Relaxed structures: F-43m InSb(100) on P63/mmc BaAgSb(10-10)

4 cells of InSb(100) on 2 of BaAgSb(10-10), with [01-1] along [0001]; the film is strained by +5.0% and −0.2% in the plane and −2.7% along its normal. The learned potential PET-MAD placed the film on the substrate, for up to three pairs of terminations. DFT then relaxed up to 6 Å on each side of the interface, with the rest of the substrate held and the rest of the film rigid, and the same atoms of each slab alone.

The interface (24 Ag, 24 Ba, 28 In and 52 Sb atoms), relaxed in r2SCAN+rVV10:
128
Lattice="0 9.2083 0 -9.6881 0 0 0 0 60.48" pbc="T T F"
Ag -7.264 6.901 6.979
Ag -2.42 6.901 6.979
Sb -9.686 6.899 8.041
Sb -4.842 6.899 8.041
Ba -7.265 4.609 9.53
Ba -2.421 4.609 9.53
Ba -7.262 9.203 9.528
Ba -2.418 9.203 9.528
Sb -9.685 2.301 10.781
Sb -4.841 2.301 10.781
Ag -4.843 6.907 10.843
Ag 0.001 6.907 10.843
Sb -7.266 6.906 12.243
Sb -2.422 6.906 12.243
Ag -7.261 2.301 12.264
Ag -2.417 2.301 12.264
Ba -4.844 0 13.647
Ba 0 0 13.647
Ba -4.844 4.604 13.647
Ba 0 4.604 13.647
Sb -7.266 2.302 15.046
Sb -2.422 2.302 15.046
Ag -7.266 6.906 15.046
Ag -2.422 6.906 15.046
Ag -4.844 2.302 16.444
Ag 0 2.302 16.444
Sb -4.844 6.906 16.444
Sb 0 6.906 16.444
Ba -7.266 0 17.843
Ba -2.422 0 17.843
Ba -7.266 4.604 17.843
Ba -2.422 4.604 17.843
Sb -4.844 2.302 19.241
Sb 0 2.302 19.241
Ag -4.844 6.906 19.241
Ag 0 6.906 19.241
Ag -7.266 2.302 20.639
Ag -2.422 2.302 20.639
Sb -7.266 6.906 20.639
Sb -2.422 6.906 20.639
Ba -4.844 0 22.038
Ba 0 0 22.038
Ba -4.844 4.604 22.038
Ba 0 4.604 22.038
Sb -7.266 2.302 23.436
Sb -2.422 2.302 23.436
Ag -7.266 6.906 23.436
Ag -2.422 6.906 23.436
Ag -4.844 2.302 24.834
Ag 0 2.302 24.834
Sb -4.844 6.906 24.834
Sb 0 6.906 24.834
Ba -7.266 0 26.233
Ba -2.422 0 26.233
Ba -7.266 4.604 26.233
Ba -2.422 4.604 26.233
Sb -9.686 2.309 27.628
Sb -4.842 2.296 27.628
Ag -4.846 6.914 27.64
Ag -0.003 6.901 27.64
Ag -2.418 2.216 28.926
Ag -7.262 2.381 28.926
Sb -7.27 6.883 29.096
Sb -2.426 6.935 29.098
Ba -4.788 4.643 30.407
Ba -9.631 9.172 30.411
Ba -0.072 4.67 30.456
Ba -4.917 9.144 30.462
Sb -2.475 2.153 31.665
Sb -7.32 2.456 31.665
Ag -4.913 2.308 33.032
Ag -0.069 2.3 33.035
In -7.106 4.646 33.584
In -2.258 9.173 33.584
Sb -4.376 4.878 34.204
Sb -0.12 4.869 34.237
Sb -9.216 8.937 34.203
Sb -4.96 8.948 34.239
In -9.539 2.299 35.872
In -4.695 2.308 35.872
In -9.652 6.938 36.163
In -4.808 6.878 36.163
Sb -7.126 2.308 37.481
Sb -2.281 2.301 37.481
Sb -7.219 6.899 37.634
Sb -2.375 6.919 37.634
In -7.16 0.002 39.209
In -2.316 0.002 39.209
In -7.16 4.606 39.209
In -2.316 4.606 39.209
Sb -9.582 0.002 40.746
Sb -4.738 0.002 40.746
Sb -9.582 4.606 40.746
Sb -4.738 4.606 40.746
In -9.582 2.304 42.386
In -4.738 2.304 42.386
In -9.582 6.909 42.386
In -4.738 6.909 42.386
Sb -7.16 2.304 43.923
Sb -2.316 2.304 43.923
Sb -7.16 6.909 43.923
Sb -2.316 6.909 43.923
In -7.16 0.002 45.562
In -2.316 0.002 45.562
In -7.16 4.606 45.562
In -2.316 4.606 45.562
Sb -9.582 0.002 47.1
Sb -4.738 0.002 47.1
Sb -9.582 4.606 47.1
Sb -4.738 4.606 47.1
In -9.582 2.304 48.739
In -4.738 2.304 48.739
In -9.582 6.909 48.739
In -4.738 6.909 48.739
Sb -7.174 2.308 50.259
Sb -2.301 2.307 50.259
Sb -7.145 6.911 50.259
Sb -2.33 6.912 50.259
In -7.163 0.007 51.928
In -2.312 0.006 51.927
In -7.156 4.611 51.927
In -2.319 4.612 51.928
Sb -4.738 0.395 53.537
In -9.582 2.313 53.54
Sb -4.738 4.23 53.548
Sb -9.582 4.999 53.537
In -4.738 6.917 53.54
Sb -9.582 8.835 53.548

The strained slab of F-43m InSb(100) alone (28 In and 28 Sb atoms), relaxed in r2SCAN+rVV10:
56
Lattice="0 9.2083 0 -9.6881 0 0 0 0 33.6" pbc="T T F"
Sb -9.288 0 7.11
Sb -5.029 0 7.109
In -2.314 0 7.092
In -7.159 4.605 7.092
Sb -4.444 4.605 7.11
Sb -0.185 4.605 7.109
In -9.583 2.303 8.855
In -4.738 2.302 8.855
In -9.582 6.907 8.855
In -4.739 6.907 8.855
Sb -7.161 2.305 10.427
Sb -2.317 2.302 10.427
Sb -7.161 6.906 10.427
Sb -2.317 6.909 10.427
In -7.164 0.002 12.074
In -2.32 0.002 12.074
In -7.164 4.606 12.074
In -2.32 4.606 12.074
Sb -9.586 0.002 13.611
Sb -4.742 0.002 13.611
Sb -9.586 4.606 13.611
Sb -4.742 4.606 13.611
In -9.586 2.304 15.251
In -4.742 2.304 15.251
In -9.586 6.908 15.251
In -4.742 6.908 15.251
Sb -7.164 2.304 16.788
Sb -2.32 2.304 16.788
Sb -7.164 6.908 16.788
Sb -2.32 6.908 16.788
In -7.164 0.002 18.427
In -2.32 0.002 18.427
In -7.164 4.606 18.427
In -2.32 4.606 18.427
Sb -9.586 0.002 19.965
Sb -4.742 0.002 19.965
Sb -9.586 4.606 19.965
Sb -4.742 4.606 19.965
In -9.586 2.304 21.604
In -4.742 2.304 21.604
In -9.586 6.908 21.604
In -4.742 6.908 21.604
Sb -7.179 2.307 23.124
Sb -2.305 2.306 23.124
Sb -7.149 6.91 23.124
Sb -2.334 6.911 23.124
In -7.167 0.007 24.793
In -2.316 0.006 24.792
In -7.16 4.61 24.792
In -2.323 4.611 24.793
Sb -4.742 0.394 26.402
In -9.586 2.312 26.405
Sb -4.742 4.23 26.413
Sb -9.586 4.998 26.402
In -4.742 6.916 26.405
Sb -9.586 8.834 26.413

The interface (24 Ag, 24 Ba, 28 In and 52 Sb atoms), relaxed in r2SCAN+rVV10:
128
Lattice="0 9.2083 0 -9.6881 0 0 0 0 61.44" pbc="T T F"
Ag -7.264 6.901 6.656
Ag -2.42 6.901 6.656
Sb -9.686 6.899 7.718
Sb -4.842 6.899 7.718
Ba -7.265 4.609 9.207
Ba -2.421 4.609 9.207
Ba -7.262 9.203 9.204
Ba -2.418 9.203 9.204
Sb -9.685 2.301 10.457
Sb -4.841 2.301 10.457
Ag -4.843 6.907 10.52
Ag 0.001 6.907 10.52
Ag -7.261 2.301 11.941
Ag -2.417 2.301 11.941
Sb -7.266 6.906 11.92
Sb -2.422 6.906 11.92
Ba -4.844 0 13.324
Ba 0 0 13.324
Ba -4.844 4.604 13.324
Ba 0 4.604 13.324
Sb -7.266 2.302 14.723
Sb -2.422 2.302 14.723
Ag -7.266 6.906 14.723
Ag -2.422 6.906 14.723
Ag -4.844 2.302 16.121
Ag 0 2.302 16.121
Sb -4.844 6.906 16.121
Sb 0 6.906 16.121
Ba -7.266 0 17.519
Ba -2.422 0 17.519
Ba -7.266 4.604 17.519
Ba -2.422 4.604 17.519
Sb -4.844 2.302 18.918
Sb 0 2.302 18.918
Ag -4.844 6.906 18.918
Ag 0 6.906 18.918
Ag -7.266 2.302 20.316
Ag -2.422 2.302 20.316
Sb -7.266 6.906 20.316
Sb -2.422 6.906 20.316
Ba -4.844 0 21.714
Ba 0 0 21.714
Ba -4.844 4.604 21.714
Ba 0 4.604 21.714
Sb -7.266 2.302 23.113
Sb -2.422 2.302 23.113
Ag -7.266 6.906 23.113
Ag -2.422 6.906 23.113
Ag -4.844 2.302 24.511
Ag 0 2.302 24.511
Sb -4.844 6.906 24.511
Sb 0 6.906 24.511
Ba -7.266 0 25.909
Ba -2.422 0 25.909
Ba -7.266 4.604 25.909
Ba -2.422 4.604 25.909
Ag -9.634 6.845 27.284
Ag -4.889 6.832 27.292
Sb -0.078 2.332 27.378
Sb -4.801 2.358 27.373
Ag -7.289 2.289 28.537
Sb -2.406 6.745 28.574
Sb -7.274 6.925 28.768
Ag -2.438 2.568 28.917
Ba -4.727 9.128 29.938
Ba -0.201 9.1 30.024
Ba -9.584 4.736 30.3
Ba -4.921 4.758 30.319
Sb -7.287 1.687 31.251
Sb -2.353 2.742 31.836
Sb -2.576 7.436 31.968
Ag -4.802 2.215 32.916
Ag -9.52 2.308 32.951
Sb -7.071 3.856 33.175
In -2.813 5.245 33.706
In -7.749 0.152 33.798
In -7.88 6.514 33.764
In -2.898 0.243 33.923
Sb -5.293 5.568 35.262
Sb -5.421 0.927 35.391
Sb -0.516 0.939 35.388
Sb -0.467 5.54 35.351
In -5.316 3.303 36.99
In -0.431 3.265 37.02
In -5.268 7.792 37.024
In -0.475 7.81 37.027
Sb -7.718 3.265 38.557
Sb -2.874 3.265 38.557
Sb -7.718 7.869 38.557
Sb -2.874 7.869 38.557
In -7.718 0.963 40.196
In -2.874 0.963 40.196
In -7.718 5.567 40.196
In -2.874 5.567 40.196
Sb -5.296 0.963 41.733
Sb -0.452 0.963 41.733
Sb -5.296 5.567 41.733
Sb -0.452 5.567 41.733
In -5.296 3.265 43.373
In -0.452 3.265 43.373
In -5.296 7.869 43.373
In -0.452 7.869 43.373
Sb -7.718 3.265 44.91
Sb -2.874 3.265 44.91
Sb -7.718 7.869 44.91
Sb -2.874 7.869 44.91
In -7.718 0.963 46.55
In -2.874 0.963 46.55
In -7.718 5.567 46.55
In -2.874 5.567 46.55
Sb -5.296 0.963 48.087
Sb -0.452 0.963 48.087
Sb -5.296 5.567 48.087
Sb -0.452 5.567 48.087
In -5.299 3.241 49.724
In -0.45 3.288 49.705
In -0.455 7.845 49.724
In -5.295 7.892 49.705
Sb -7.731 3.314 51.281
Sb -2.861 3.311 51.276
Sb -7.705 7.915 51.276
Sb -2.887 7.918 51.281
In -8.367 1.016 52.777
In -2.241 1.021 52.786
In -7.085 5.625 52.786
In -3.523 5.62 52.777
Sb -0.456 0.693 54.838
Sb -5.3 5.297 54.838

The strained slab of F-43m InSb(100) alone (28 In and 28 Sb atoms), relaxed in r2SCAN+rVV10:
56
Lattice="0 9.2083 0 -9.6881 0 0 0 0 36" pbc="T T F"
Sb -3.341 7.637 6.333
Sb -5.002 5.425 6.435
In -7.266 6.119 8.238
In -2.995 5.807 8.629
In -3.133 8.937 8.823
In -7.876 8.822 8.972
Sb -0.317 5.389 9.696
Sb -0.639 0.804 9.865
Sb -5.474 0.947 9.921
Sb -5.324 5.592 10.285
In -0.499 3.184 11.533
In -0.51 7.649 11.547
In -5.336 3.155 11.707
In -5.347 7.96 11.763
Sb -7.765 3.175 13.184
Sb -2.921 3.175 13.184
Sb -7.765 7.779 13.184
Sb -2.921 7.779 13.184
In -7.765 0.873 14.824
In -2.921 0.873 14.824
In -7.765 5.477 14.824
In -2.921 5.477 14.824
Sb -5.343 0.873 16.361
Sb -0.499 0.873 16.361
Sb -5.343 5.477 16.361
Sb -0.499 5.477 16.361
In -5.343 3.175 18
In -0.499 3.175 18
In -5.343 7.779 18
In -0.499 7.779 18
Sb -7.765 3.175 19.538
Sb -2.921 3.175 19.538
Sb -7.765 7.779 19.538
Sb -2.921 7.779 19.538
In -7.765 0.873 21.177
In -2.921 0.873 21.177
In -7.765 5.477 21.177
In -2.921 5.477 21.177
Sb -5.343 0.873 22.714
Sb -0.499 0.873 22.714
Sb -5.343 5.477 22.714
Sb -0.499 5.477 22.714
In -0.498 3.198 24.333
In -5.342 7.802 24.333
In -5.346 3.151 24.351
In -0.502 7.755 24.351
Sb -7.779 3.224 25.908
Sb -2.908 3.221 25.903
Sb -7.752 7.825 25.903
Sb -2.935 7.828 25.908
In -8.415 0.926 27.405
In -2.288 0.931 27.414
In -7.132 5.535 27.414
In -3.571 5.53 27.405
Sb -0.504 0.603 29.466
Sb -5.348 5.207 29.466
